Relaxed point defects in CsZn3CdGa3Al2Te3Se9 (P1)

Each is one defect in a periodic cell, named by the atoms that it adds and removes. Nearby atoms may have rearranged, and its site needn't be the most stable one. Unless it was free, the lattice is the bulk crystal's, which may come from another functional.

Zn in place of one Cs atom (Al6Cd3Cs2Ga9Se27Te9Zn10, charge +1), relaxed in r2SCAN+rVV10:
66
Lattice="-5.3335 4.8033 7.7774 -6.2726 3.6763 -7.8672 -8.8351 -12.2209 7.871" pbc="T T T"
Al -7.146 0.497 -4.467
Zn -8.968 5.482 -2.784
Se -6.408 1.81 -2.567
Se -9.643 3.334 -1.772
Ga -4.574 0.612 -1.669
Te -10.554 -2.99 -1.363
Te -5.592 -1.659 -0.786
Ga -8.945 -4.675 -0.406
Ga -11.49 3.788 -0.314
Te -12.317 1.455 0.532
Cd -12.541 -3.018 0.56
Te -3.535 1.548 0.552
Se -13.543 -5.369 1.226
Se -7.407 3.04 1.151
Zn -6.853 -1.492 1.376
Se -10.646 5.005 1.726
Se -8.013 -3.57 1.835
Ga -14.336 1.969 2.209
Ga -5.488 2.142 2.244
Ga -11.714 -6.465 2.354
Se -11.432 -1.674 2.52
Se -2.496 -1.678 2.524
Se -15.172 -0.188 2.82
Se -12.432 -8.687 2.873
Al -15.201 -4.897 2.911
Al -8.994 3.607 2.887
Al -6.228 -4.94 2.985
Se -6.162 -0.079 3.121
Se -16.048 -7.046 3.434
Se -9.864 1.464 3.421
Se -7.153 -7.047 3.479
Al -9.885 -3.149 3.466
Zn -13.404 -1.4 3.982
Se -13.482 3.252 4.079
Se -4.522 3.276 4.127
Se -10.736 -5.257 4.202
Zn -4.292 -1.448 4.166
Zn -14.189 -8.269 4.505
Zn -16.88 0.275 4.506
Zn -8.134 0.291 4.645
Se -14.25 -3.626 4.717
Se -8.029 4.905 4.682
Se -5.334 -3.613 4.75
Zn -11.763 1.707 4.909
Zn -8.897 -6.7 5.137
Se -17.92 -1.907 5.234
Se -9.014 -1.912 5.344
Se -12.397 -0.38 5.996
Se -9.66 -8.861 6.078
Ga -16.157 -3.245 6.161
Ga -7.207 -3.236 6.25
Te -13.234 -6.846 6.482
Te -6.92 1.702 6.469
Te -17.3 -5.306 7.192
Te -8.374 -5.295 7.25
Ga -11.467 -8.326 7.566
Cs -11.661 -3.646 7.843
Cs -8.891 -12.083 7.876
Te -15.107 -2.139 8.349
Cd -15.25 -6.79 8.385
Cd -8.882 1.704 8.392
Se -9.972 -0.599 9.014
Se -10.593 -7.172 9.619
Se -14.085 -5.416 10.302
Al -12.442 -6.858 11.198
Zn -15.978 -5.049 11.849

Zn in place of one Ga atom (Al6Cd3Cs3Ga8Se27Te9Zn10, charge -1), relaxed in r2SCAN+rVV10:
66
Lattice="-5.3335 4.8033 7.7774 -6.2726 3.6763 -7.8672 -8.8351 -12.2209 7.871" pbc="T T T"
Al -7.142 0.479 -4.436
Zn -8.914 5.468 -2.744
Se -6.371 1.755 -2.533
Se -9.696 3.31 -1.786
Ga -4.578 0.45 -1.612
Te -10.521 -3.157 -1.317
Te -5.705 -1.627 -0.581
Ga -11.518 3.809 -0.297
Ga -8.821 -4.737 -0.233
Cs -8.976 0.05 0.039
Cs -15.131 -8.433 0.088
Te -12.413 1.5 0.547
Cd -12.531 -3.106 0.601
Te -3.51 1.531 0.566
Se -13.552 -5.416 1.239
Se -7.31 3.107 1.23
Se -7.932 -3.524 1.814
Se -10.633 4.979 1.75
Ga -14.368 1.973 2.312
Ga -5.447 2.019 2.337
Zn -11.69 -6.509 2.394
Se -11.372 -1.728 2.519
Se -2.493 -1.717 2.556
Se -12.43 -8.765 2.881
Al -15.154 -4.925 2.904
Se -15.102 -0.227 2.867
Se -6.192 -0.19 2.886
Al -8.953 3.602 2.924
Al -6.273 -4.911 2.975
Al -9.785 -3.243 3.42
Se -16.004 -7.07 3.484
Se -7.103 -7.054 3.528
Se -9.795 1.454 3.461
Zn -13.303 -1.419 4.043
Zn -4.418 -1.377 4.09
Se -13.393 3.211 4.142
Se -10.701 -5.258 4.236
Se -4.482 3.236 4.179
Zn -14.124 -8.324 4.51
Zn -16.853 0.209 4.516
Zn -7.936 0.233 4.539
Se -14.208 -3.653 4.717
Se -8.005 4.863 4.73
Se -5.305 -3.624 4.769
Zn -8.911 -6.697 5.139
Zn -11.576 1.751 5.092
Se -17.88 -1.956 5.271
Se -8.966 -1.913 5.292
Se -12.324 -0.39 6.036
Se -9.636 -8.887 6.083
Ga -16.069 -3.244 6.211
Ga -7.209 -3.249 6.228
Te -13.185 -6.869 6.49
Te -6.951 1.694 6.483
Te -17.235 -5.327 7.22
Te -8.311 -5.319 7.27
Ga -11.436 -8.373 7.581
Cs -11.611 -3.65 7.814
Cd -15.159 -6.741 8.416
Te -15.041 -2.21 8.384
Cd -8.963 1.753 8.382
Se -9.947 -0.606 9.068
Se -10.586 -7.206 9.642
Se -14.042 -5.434 10.385
Al -12.409 -6.904 11.241
Zn -16.02 -5.069 11.878

Zn in place of one Al atom (Al5Cd3Cs3Ga9Se27Te9Zn10, charge -1), relaxed in r2SCAN+rVV10:
66
Lattice="-5.3335 4.8033 7.7774 -6.2726 3.6763 -7.8672 -8.8351 -12.2209 7.871" pbc="T T T"
Al -7.146 0.47 -4.439
Zn -8.89 5.452 -2.773
Se -6.368 1.743 -2.542
Se -9.698 3.304 -1.776
Ga -4.575 0.457 -1.604
Te -10.526 -3.144 -1.332
Te -5.702 -1.622 -0.576
Ga -11.52 3.807 -0.303
Ga -8.818 -4.702 -0.242
Cs -8.972 0.061 0.038
Cd -12.523 -3.117 0.596
Te -12.421 1.499 0.551
Te -3.516 1.542 0.564
Se -13.49 -5.453 1.211
Se -7.308 3.11 1.234
Se -10.635 4.979 1.748
Se -7.934 -3.52 1.816
Ga -11.681 -6.5 2.337
Ga -14.375 1.965 2.318
Ga -5.443 2.022 2.344
Se -11.396 -1.732 2.529
Se -2.504 -1.739 2.55
Se -12.4 -8.717 2.924
Se -15.101 -0.235 2.875
Se -6.193 -0.191 2.889
Al -8.954 3.603 2.92
Zn -15.166 -4.939 2.953
Al -6.27 -4.913 2.978
Se -16.046 -7.131 3.443
Al -9.788 -3.223 3.399
Se -7.098 -7.059 3.529
Se -9.798 1.455 3.462
Zn -13.334 -1.447 4.091
Zn -4.411 -1.366 4.092
Se -13.393 3.203 4.142
Se -10.692 -5.294 4.203
Se -4.476 3.244 4.172
Zn -14.218 -8.293 4.512
Zn -16.857 0.181 4.519
Zn -7.941 0.228 4.534
Se -8.009 4.884 4.719
Se -14.172 -3.643 4.784
Se -5.308 -3.619 4.766
Zn -11.572 1.757 5.101
Zn -8.877 -6.744 5.161
Se -17.89 -1.968 5.26
Se -8.981 -1.93 5.291
Se -9.64 -8.883 6.13
Se -12.317 -0.382 6.058
Ga -16.07 -3.26 6.174
Ga -7.206 -3.249 6.229
Te -13.212 -6.871 6.469
Te -6.961 1.686 6.48
Te -17.247 -5.327 7.208
Te -8.312 -5.323 7.262
Ga -11.458 -8.329 7.625
Cs -8.886 -12.115 7.947
Cs -11.622 -3.687 7.856
Cd -15.172 -6.732 8.405
Te -15.034 -2.202 8.389
Cd -8.972 1.735 8.382
Se -9.959 -0.623 9.066
Se -10.594 -7.16 9.61
Se -14.051 -5.43 10.379
Al -12.389 -6.909 11.196
Zn -15.96 -5.07 11.91

Ga in place of one Se atom (Al6Cd3Cs3Ga10Se26Te9Zn9, charge +1), relaxed in r2SCAN+rVV10:
66
Lattice="-5.3335 4.8033 7.7774 -6.2726 3.6763 -7.8672 -8.8351 -12.2209 7.871" pbc="T T T"
Al -7.166 0.447 -4.471
Zn -8.869 5.419 -2.804
Se -6.398 1.717 -2.56
Se -9.668 3.312 -1.784
Ga -4.578 0.463 -1.639
Te -10.534 -3.109 -1.267
Te -5.7 -1.583 -0.549
Ga -11.5 3.822 -0.318
Ga -8.824 -4.621 -0.136
Cs -8.961 0.096 0.029
Te -3.55 1.657 0.491
Cd -12.626 -3.097 0.555
Te -12.428 1.524 0.557
Se -13.478 -5.564 1.029
Se -7.312 3.109 1.24
Se -10.634 4.995 1.735
Se -7.953 -3.461 1.911
Ga -14.374 2.011 2.31
Ga -11.704 -6.491 2.379
Ga -5.451 2.036 2.353
Se -11.485 -1.766 2.528
Se -2.538 -1.787 2.519
Al -15.134 -5.247 2.731
Se -12.387 -8.735 2.875
Se -15.115 -0.206 2.918
Se -6.17 -0.183 2.872
Al -8.98 3.595 2.907
Al -6.262 -4.873 3.036
Se -16.127 -7.331 3.272
Al -9.821 -3.167 3.471
Se -9.824 1.447 3.455
Se -7.12 -7.005 3.608
Zn -4.4 -1.366 4.091
Zn -13.141 -0.917 4.055
Se -13.403 3.195 4.164
Se -4.432 3.222 4.192
Se -10.876 -5.191 4.275
Zn -14.25 -8.42 4.409
Zn -7.945 0.226 4.494
Zn -16.868 0.237 4.586
Se -8.004 4.873 4.702
Se -5.307 -3.595 4.822
Ga -14.234 -4.518 4.957
Zn -11.542 1.807 5.13
Zn -8.944 -6.624 5.169
Se -17.644 -2.024 5.28
Se -9.02 -1.88 5.341
Se -9.636 -8.82 6.043
Ga -7.223 -3.199 6.245
Se -12.292 -0.366 6.187
Te -13.375 -6.843 6.401
Ga -15.766 -3.204 6.353
Te -6.969 1.652 6.446
Te -17.137 -5.315 7.146
Te -8.378 -5.255 7.288
Ga -11.406 -8.273 7.54
Cs -5.404 4.818 7.661
Cs -11.617 -3.678 8.049
Cd -8.978 1.706 8.333
Cd -15.208 -6.724 8.543
Te -14.97 -2.117 8.588
Se -9.989 -0.616 9.094
Se -10.476 -7.261 9.63
Se -13.925 -5.459 10.434
Al -12.282 -6.957 11.28
Zn -15.957 -5.113 11.865

Ga in place of one Se atom (Al6Cd3Cs3Ga10Se26Te9Zn9, charge +3), relaxed in r2SCAN+rVV10:
66
Lattice="-5.3335 4.8033 7.7774 -6.2726 3.6763 -7.8672 -8.8351 -12.2209 7.871" pbc="T T T"
Se -8.722 1.937 -5.236
Al -7.068 0.386 -4.423
Ga -7.719 3.87 -3.859
Se -6.294 1.705 -2.504
Zn -9.359 5.535 -2.507
Se -9.763 3.248 -1.804
Ga -4.416 0.366 -1.545
Te -10.529 -3.164 -1.366
Te -5.703 -1.588 -0.537
Ga -8.811 -4.669 -0.228
Ga -11.584 3.765 -0.207
Cs -9.016 -0.039 0.115
Cd -12.511 -3.046 0.506
Te -12.42 1.451 0.578
Te -3.425 1.558 0.621
Se -13.602 -5.45 1.245
Se -7.347 3.031 1.167
Se -10.593 4.973 1.746
Se -7.934 -3.501 1.815
Ga -14.354 1.977 2.336
Ga -5.496 1.952 2.271
Ga -11.66 -6.465 2.38
Se -11.428 -1.757 2.517
Al -14.927 -4.181 2.678
Se -12.434 -8.726 2.782
Se -15.083 -0.23 2.885
Se -6.237 -0.227 2.878
Al -8.949 3.537 2.907
Al -6.274 -4.902 2.97
Al -9.783 -3.206 3.396
Se -7.118 -7.057 3.462
Se -9.817 1.425 3.486
Zn -4.569 -1.464 4.106
Zn -13.249 -1.277 4.112
Se -4.534 3.267 4.073
Se -10.725 -5.27 4.221
Se -13.397 3.201 4.191
Zn -16.878 0.234 4.466
Zn -7.978 0.191 4.551
Zn -13.742 -8.602 4.726
Se -7.958 4.874 4.661
Se -5.312 -3.686 4.812
Se -14.174 -3.589 4.785
Zn -8.859 -6.702 5.098
Zn -11.563 1.772 5.129
Se -17.929 -1.923 5.259
Se -9.01 -1.942 5.318
Se -9.632 -8.874 6.022
Se -12.277 -0.365 6.123
Ga -7.227 -3.25 6.235
Ga -16.138 -3.19 6.184
Te -13.201 -6.823 6.454
Te -6.915 1.669 6.466
Te -17.156 -5.339 7.208
Te -8.357 -5.334 7.242
Ga -11.43 -8.375 7.493
Cs -11.583 -3.578 7.854
Cd -8.97 1.718 8.274
Cd -15.148 -6.866 8.432
Te -15.074 -2.177 8.379
Se -9.908 -0.571 9.097
Se -10.661 -7.099 9.561
Se -14.045 -5.402 10.291
Al -12.439 -6.842 11.232
Zn -15.954 -5.085 11.806
Cs -14.177 -7.311 15.471

Ga in place of one Se atom (Al6Cd3Cs3Ga10Se26Te9Zn9, charge -1), relaxed in r2SCAN+rVV10:
66
Lattice="-5.3335 4.8033 7.7774 -6.2726 3.6763 -7.8672 -8.8351 -12.2209 7.871" pbc="T T T"
Al -7.176 0.468 -4.431
Zn -8.899 5.455 -2.741
Se -6.38 1.769 -2.553
Se -9.707 3.286 -1.79
Ga -4.569 0.496 -1.633
Te -10.545 -3.199 -1.278
Te -5.673 -1.555 -0.556
Ga -11.514 3.799 -0.293
Ga -8.798 -4.735 -0.215
Cs -8.969 0.05 0.009
Te -3.559 1.682 0.489
Te -12.412 1.502 0.573
Cd -12.547 -3.108 0.668
Se -13.503 -5.54 1.104
Se -7.323 3.097 1.23
Se -7.887 -3.537 1.836
Se -10.661 4.965 1.777
Ga -11.653 -6.48 2.349
Ga -5.454 2.026 2.337
Ga -14.354 1.934 2.375
Se -2.537 -1.757 2.54
Se -11.27 -1.654 2.459
Al -15.176 -5.077 2.835
Se -12.415 -8.692 2.912
Se -6.192 -0.189 2.879
Al -8.959 3.605 2.923
Al -6.251 -4.934 3.013
Se -15 -0.265 2.983
Se -16.118 -7.213 3.36
Al -9.739 -3.177 3.381
Se -9.8 1.47 3.491
Se -7.082 -7.071 3.576
Zn -4.438 -1.394 4.092
Se -10.749 -5.194 4.22
Zn -13.087 -1.506 4.193
Se -13.404 3.217 4.192
Se -4.475 3.227 4.171
Zn -14.232 -8.295 4.483
Ga -14.284 -3.531 4.505
Zn -7.936 0.228 4.53
Zn -16.84 0.122 4.555
Se -7.997 4.909 4.7
Se -5.301 -3.637 4.805
Zn -8.892 -6.654 5.145
Zn -11.564 1.812 5.137
Se -17.845 -2.039 5.283
Se -8.965 -1.919 5.306
Se -9.693 -8.798 6.068
Ga -15.976 -3.462 6.218
Se -12.218 -0.316 6.155
Ga -7.201 -3.245 6.257
Te -13.326 -6.681 6.37
Te -6.958 1.666 6.48
Te -17.377 -5.386 7.299
Te -8.324 -5.308 7.299
Ga -11.539 -8.194 7.492
Cs -8.973 -12.112 7.812
Cs -11.593 -3.628 7.969
Cd -15.227 -6.735 8.409
Cd -8.984 1.711 8.363
Te -15.044 -2.215 8.454
Se -9.924 -0.636 9.121
Se -10.593 -7.226 9.577
Se -14.021 -5.461 10.358
Al -12.369 -6.922 11.237
Zn -15.955 -5.058 11.854

Ga in place of one Se atom (Al6Cd3Cs3Ga10Se26Te9Zn9, charge -3), relaxed in r2SCAN+rVV10:
66
Lattice="-5.3335 4.8033 7.7774 -6.2726 3.6763 -7.8672 -8.8351 -12.2209 7.871" pbc="T T T"
Al -7.097 0.473 -4.348
Zn -8.902 5.5 -2.772
Se -6.277 1.852 -2.527
Se -9.715 3.304 -1.781
Ga -4.53 0.498 -1.547
Te -10.497 -3.213 -1.266
Te -5.681 -1.605 -0.576
Ga -11.501 3.808 -0.256
Cs -8.934 0.071 0.014
Te -12.401 1.494 0.594
Cd -12.501 -3.106 0.686
Te -3.44 1.325 0.656
Se -13.52 -5.481 1.132
Se -7.242 3.12 1.199
Se -7.831 -3.566 1.822
Se -10.621 4.954 1.804
Ga -11.646 -6.464 2.319
Ga -5.388 1.963 2.291
Ga -14.337 1.884 2.438
Se -11.243 -1.673 2.506
Se -2.497 -1.809 2.613
Se -12.459 -8.655 2.895
Al -15.261 -4.95 2.856
Se -6.215 -0.218 2.923
Al -8.877 3.603 2.909
Al -6.236 -4.971 3.039
Se -14.946 -0.325 3.051
Se -16.155 -7.171 3.308
Al -9.675 -3.189 3.373
Se -9.751 1.467 3.484
Se -7.06 -7.096 3.622
Zn -4.433 -1.4 4.109
Se -10.602 -5.228 4.16
Se -13.337 3.194 4.224
Se -4.509 3.223 4.152
Zn -13.09 -1.714 4.281
Zn -14.208 -8.051 4.495
Zn -16.824 0.069 4.58
Zn -7.923 0.221 4.575
Ga -14.155 -3.798 4.657
Se -8 4.909 4.704
Se -5.282 -3.655 4.821
Zn -11.525 1.734 5.143
Zn -8.925 -6.792 5.197
Se -17.996 -1.993 5.306
Se -8.936 -1.945 5.33
Te -13.419 -6.018 5.999
Ga -16.086 -3.433 6.039
Se -9.941 -8.775 6.113
Se -12.186 -0.383 6.167
Ga -7.183 -3.287 6.284
Te -6.957 1.68 6.529
Te -17.382 -5.399 7.289
Te -8.301 -5.351 7.309
Ga -12.145 -8.208 7.524
Ga -14.105 0.006 7.563
Cs -8.912 -11.999 7.708
Cs -11.556 -3.687 8.111
Cd -15.049 -6.719 8.172
Te -15.085 -2.248 8.385
Cd -8.987 1.73 8.419
Se -9.889 -0.655 9.163
Se -10.676 -7.232 9.572
Se -14.088 -5.497 10.316
Al -12.394 -6.904 11.208
Zn -15.981 -5.017 11.853

Ga in place of one Se atom (Al6Cd3Cs3Ga10Se26Te9Zn9, charge +2, atomic moments summing to 0.6 μB), relaxed in r2SCAN+rVV10:
66
Lattice="-5.3335 4.8033 7.7774 -6.2726 3.6763 -7.8672 -8.8351 -12.2209 7.871" pbc="T T T"
Al -7.153 0.477 -4.466
Zn -8.993 5.403 -2.774
Se -6.385 1.725 -2.537
Se -9.682 3.29 -1.771
Ga -4.566 0.455 -1.63
Te -10.523 -3.108 -1.288
Te -5.699 -1.577 -0.541
Ga -11.521 3.813 -0.31
Ga -8.81 -4.617 -0.172
Cs -8.977 0.073 0.046
Cd -12.6 -3.055 0.54
Te -3.532 1.647 0.515
Te -12.431 1.519 0.56
Se -13.454 -5.529 1.069
Se -7.323 3.08 1.241
Se -10.63 4.995 1.732
Se -7.957 -3.474 1.883
Ga -14.374 2.048 2.297
Ga -11.667 -6.526 2.374
Ga -5.469 2.002 2.355
Se -11.452 -1.757 2.513
Se -2.493 -1.696 2.54
Al -15.179 -5.197 2.662
Se -12.385 -8.754 2.869
Se -15.097 -0.186 2.887
Se -6.185 -0.204 2.886
Al -8.986 3.591 2.913
Al -6.254 -4.86 3.017
Se -16.097 -7.237 3.402
Al -9.81 -3.18 3.457
Se -9.834 1.449 3.454
Se -7.096 -7.012 3.556
Zn -13.104 -0.858 4.009
Zn -4.405 -1.373 4.092
Se -10.83 -5.238 4.245
Se -13.403 3.229 4.156
Se -4.474 3.233 4.189
Zn -14.202 -8.455 4.441
Zn -7.966 0.227 4.504
Zn -16.833 0.272 4.548
Se -7.996 4.869 4.705
Se -5.303 -3.599 4.816
Zn -8.891 -6.639 5.143
Ga -14.353 -4.686 5.067
Zn -11.541 1.832 5.126
Se -17.707 -1.993 5.248
Se -9.023 -1.893 5.332
Se -9.605 -8.831 6.035
Ga -7.218 -3.194 6.238
Se -12.279 -0.361 6.163
Te -13.351 -6.885 6.439
Ga -16.005 -3.235 6.396
Te -6.969 1.657 6.447
Te -17.172 -5.393 7.204
Te -8.369 -5.267 7.263
Ga -11.352 -8.314 7.55
Cs -5.417 4.816 7.684
Cs -11.551 -3.633 8.015
Cd -8.949 1.775 8.359
Te -14.953 -2.153 8.512
Cd -15.178 -6.782 8.585
Se -9.969 -0.559 9.08
Se -10.482 -7.22 9.632
Se -13.926 -5.43 10.414
Al -12.327 -6.961 11.262
Zn -15.952 -5.13 11.869

Ga in place of one Se atom (Al6Cd3Cs3Ga10Se26Te9Zn9, charge -2, atomic moments summing to 0.6 μB), relaxed in r2SCAN+rVV10:
66
Lattice="-5.3335 4.8033 7.7774 -6.2726 3.6763 -7.8672 -8.8351 -12.2209 7.871" pbc="T T T"
Al -7.16 0.456 -4.407
Zn -8.921 5.467 -2.752
Se -6.353 1.802 -2.562
Se -9.711 3.279 -1.791
Ga -4.559 0.521 -1.603
Te -10.521 -3.219 -1.272
Te -5.645 -1.566 -0.553
Ga -11.502 3.788 -0.273
Cs -8.952 0.042 0.024
Te -3.534 1.637 0.522
Te -12.392 1.482 0.592
Cd -12.52 -3.11 0.68
Se -13.518 -5.507 1.132
Se -7.306 3.137 1.208
Se -7.856 -3.567 1.833
Se -10.653 4.961 1.789
Ga -11.649 -6.467 2.337
Ga -5.442 2.028 2.304
Ga -14.339 1.861 2.433
Se -2.525 -1.784 2.549
Se -11.27 -1.686 2.511
Se -12.447 -8.67 2.909
Al -15.175 -5.026 2.91
Se -6.196 -0.183 2.884
Al -8.936 3.61 2.918
Al -6.224 -4.96 3.018
Se -14.939 -0.355 3.057
Se -16.175 -7.189 3.318
Al -9.699 -3.194 3.385
Se -9.773 1.467 3.49
Se -7.042 -7.095 3.586
Zn -4.432 -1.394 4.085
Se -10.664 -5.223 4.202
Se -13.373 3.196 4.219
Se -4.501 3.234 4.155
Zn -13.075 -1.71 4.307
Zn -14.268 -8.19 4.462
Zn -7.926 0.213 4.544
Zn -16.817 0.064 4.572
Ga -14.102 -3.833 4.726
Se -8.005 4.922 4.7
Se -5.282 -3.643 4.805
Zn -8.871 -6.703 5.14
Zn -11.534 1.784 5.154
Se -17.964 -2.007 5.319
Se -8.937 -1.94 5.323
Se -9.772 -8.775 6.076
Ga -16.054 -3.439 6.09
Te -13.385 -6.372 6.193
Se -12.196 -0.338 6.174
Ga -7.175 -3.268 6.274
Te -6.947 1.658 6.496
Te -17.439 -5.365 7.28
Te -8.305 -5.332 7.297
Ga -11.687 -8.093 7.497
Ga -14.12 0.022 7.571
Cs -8.993 -12.038 7.785
Cs -11.584 -3.66 8.015
Cd -15.217 -6.675 8.296
Te -15.088 -2.242 8.411
Cd -8.977 1.679 8.378
Se -9.889 -0.678 9.144
Se -10.576 -7.201 9.634
Se -14.057 -5.477 10.333
Al -12.379 -6.904 11.231
Zn -15.977 -5.029 11.848

Ga in place of one Te atom (Al6Cd3Cs3Ga10Se27Te8Zn9, charge +1), loosely relaxed in r2SCAN+rVV10:
66
Lattice="-5.3335 4.8033 7.7774 -6.2726 3.6763 -7.8672 -8.8351 -12.2209 7.871" pbc="T T T"
Al -7.25 0.396 -4.507
Zn -5.934 3.798 -3.29
Zn -9.15 5.538 -2.675
Se -6.547 1.595 -2.532
Se -9.722 3.318 -1.818
Ga -4.595 0.458 -1.662
Te -10.57 -3.209 -1.312
Te -5.682 -1.602 -0.574
Ga -11.532 3.797 -0.31
Ga -8.85 -4.718 -0.178
Cs -8.993 -0.012 0.054
Cs -0.241 0.112 0.069
Te -3.664 2.043 0.23
Te -12.38 1.474 0.54
Cd -12.534 -3.13 0.626
Se -7.389 3.106 1.164
Se -13.514 -5.502 1.398
Se -10.685 4.989 1.748
Se -7.916 -3.517 1.819
Ga -5.473 2.068 2.227
Ga -14.348 1.918 2.286
Se -2.523 -1.717 2.499
Ga -11.664 -6.446 2.593
Se -11.407 -1.777 2.567
Se -15.065 -0.293 2.85
Se -6.165 -0.151 2.793
Al -6.197 -4.9 2.927
Al -9.002 3.6 2.878
Al -15.14 -4.922 3.066
Se -7.014 -7.068 3.42
Al -9.724 -3.181 3.441
Se -9.816 1.448 3.446
Se -16.261 -6.985 3.464
Se -12.404 -8.448 3.827
Zn -4.436 -1.352 4.036
Zn -13.308 -1.445 4.121
Se -13.439 3.141 4.138
Se -4.57 3.308 4.103
Se -10.596 -5.234 4.351
Zn -16.809 0.175 4.469
Zn -7.903 0.272 4.462
Se -5.277 -3.617 4.744
Se -8.022 4.876 4.679
Se -14.172 -3.73 4.913
Zn -8.673 -6.715 5.097
Zn -11.568 1.756 5.112
Se -17.871 -1.979 5.207
Se -8.932 -1.866 5.298
Se -9.226 -8.93 6.072
Se -12.35 -0.4 6.108
Ga -7.166 -3.209 6.204
Ga -16.146 -3.267 6.262
Te -6.929 1.683 6.434
Ga -13.115 -7.621 6.458
Te -8.272 -5.316 7.247
Te -17.333 -5.296 7.329
Ga -10.899 -7.82 7.375
Cs -11.623 -3.679 7.818
Cd -15.173 -6.863 8.092
Cd -8.947 1.728 8.314
Te -15.138 -2.223 8.504
Se -9.899 -0.633 9.016
Se -10.402 -7.125 9.734
Se -14.043 -5.534 10.141
Al -12.382 -6.911 11.152
Zn -15.743 -5.194 11.965

Ga in place of one Te atom (Al6Cd3Cs3Ga10Se27Te8Zn9, charge +3), relaxed in r2SCAN+rVV10:
66
Lattice="-5.3335 4.8033 7.7774 -6.2726 3.6763 -7.8672 -8.8351 -12.2209 7.871" pbc="T T T"
Al -7.159 0.491 -4.419
Zn -9.418 5.175 -3.121
Se -6.377 1.745 -2.472
Se -9.719 3.328 -1.707
Ga -4.577 0.411 -1.581
Te -10.574 -3.206 -1.319
Te -5.722 -1.598 -0.512
Ga -8.796 -4.66 -0.223
Ga -11.613 3.813 -0.243
Cs -11.549 8.418 -0.08
Cs -9.047 -0.03 0.05
Cd -12.574 -3.049 0.569
Te -12.442 1.488 0.585
Te -3.507 1.519 0.637
Se -13.589 -5.451 1.218
Se -7.408 3.023 1.204
Se -10.649 5.022 1.748
Se -7.95 -3.528 1.84
Ga -5.557 1.92 2.335
Ga -14.387 2.034 2.336
Ga -11.714 -6.498 2.361
Se -11.403 -1.729 2.498
Se -2.467 -1.617 2.626
Se -12.433 -8.764 2.765
Al -15.142 -4.767 2.87
Se -15.13 -0.196 2.865
Al -9.039 3.595 2.938
Al -6.265 -4.903 3.003
Se -6.243 -0.253 2.957
Al -9.802 -3.208 3.409
Se -7.138 -7.066 3.5
Se -9.848 1.445 3.458
Se -15.952 -6.834 3.897
Zn -13.222 -1.134 4.017
Zn -4.437 -1.451 4.12
Se -10.75 -5.295 4.193
Se -13.419 3.246 4.188
Se -4.62 3.278 4.18
Zn -14.043 -8.544 4.538
Zn -16.892 0.224 4.494
Zn -8.033 0.207 4.573
Se -14.169 -3.511 4.679
Se -8.022 4.86 4.723
Se -5.324 -3.648 4.835
Zn -8.882 -6.682 5.131
Zn -11.568 1.829 5.126
Se -9.044 -1.946 5.324
Se -17.996 -2.015 5.363
Se -9.709 -8.859 6.049
Ga -15.635 -5.573 6.082
Se -12.292 -0.347 6.092
Ga -16.024 -3.023 6.177
Ga -7.241 -3.221 6.258
Te -13.158 -6.883 6.43
Te -7.025 1.672 6.494
Te -8.368 -5.319 7.258
Ga -11.39 -8.442 7.688
Cs -11.558 -3.551 7.842
Te -15.043 -2.222 8.424
Cd -8.961 1.825 8.463
Cd -14.906 -7.068 8.638
Se -9.949 -0.544 9.092
Se -10.6 -7.129 9.648
Se -14.042 -5.403 10.369
Al -12.425 -6.904 11.262
Zn -16.06 -5.134 11.868

Ga in place of one Te atom (Al6Cd3Cs3Ga10Se27Te8Zn9, charge -1), relaxed in r2SCAN+rVV10:
66
Lattice="-5.3335 4.8033 7.7774 -6.2726 3.6763 -7.8672 -8.8351 -12.2209 7.871" pbc="T T T"
Al -7.149 0.457 -4.407
Zn -8.981 5.498 -2.738
Se -6.356 1.771 -2.543
Se -9.702 3.316 -1.769
Ga -4.553 0.473 -1.638
Te -10.497 -3.806 -1.047
Te -5.657 -1.607 -0.591
Ga -11.51 3.822 -0.274
Cs -9.03 -0.134 0.018
Te -3.497 1.526 0.548
Cd -12.571 -3.069 0.64
Te -12.386 1.511 0.599
Se -7.325 3.058 1.175
Se -13.618 -5.39 1.308
Se -10.636 4.991 1.774
Se -7.759 -3.448 1.942
Ga -11.569 -6.42 2.274
Ga -5.465 1.982 2.304
Ga -14.345 1.948 2.364
Se -11.329 -1.74 2.534
Se -2.499 -1.741 2.586
Se -12.415 -8.634 2.891
Se -15.073 -0.248 2.913
Se -6.183 -0.227 2.896
Al -8.925 3.606 2.89
Al -15.234 -4.902 2.954
Al -6.183 -4.904 3.1
Al -9.716 -3.233 3.436
Se -9.749 1.46 3.432
Se -16.074 -7.063 3.487
Se -7.087 -7.04 3.56
Zn -13.264 -1.434 4.096
Zn -4.419 -1.415 4.129
Se -4.546 3.244 4.12
Se -13.407 3.193 4.209
Se -10.719 -5.228 4.269
Zn -14.173 -8.271 4.507
Zn -16.904 0.091 4.516
Zn -7.921 0.224 4.543
Se -14.246 -3.643 4.724
Se -7.989 4.913 4.679
Se -5.205 -3.68 4.921
Zn -11.507 1.801 5.063
Zn -8.906 -6.69 5.154
Se -17.983 -2.043 5.18
Se -8.917 -1.929 5.332
Se -12.101 -0.375 5.976
Se -9.641 -8.871 6.075
Ga -7.167 -3.254 6.284
Ga -16.071 -3.127 6.267
Te -13.205 -6.855 6.483
Te -6.949 1.692 6.49
Te -17.26 -5.279 7.191
Te -8.337 -5.304 7.292
Ga -11.46 -8.372 7.56
Cs -11.729 -3.607 7.819
Cs -8.866 -12.094 7.936
Ga -13.615 -0.282 7.853
Ga -15.499 -1.668 8.091
Cd -15.242 -6.767 8.35
Cd -8.952 1.74 8.397
Se -9.921 -0.612 9.138
Se -10.633 -7.203 9.616
Se -14.103 -5.381 10.264
Al -12.504 -6.899 11.148
Zn -15.992 -5.021 11.837
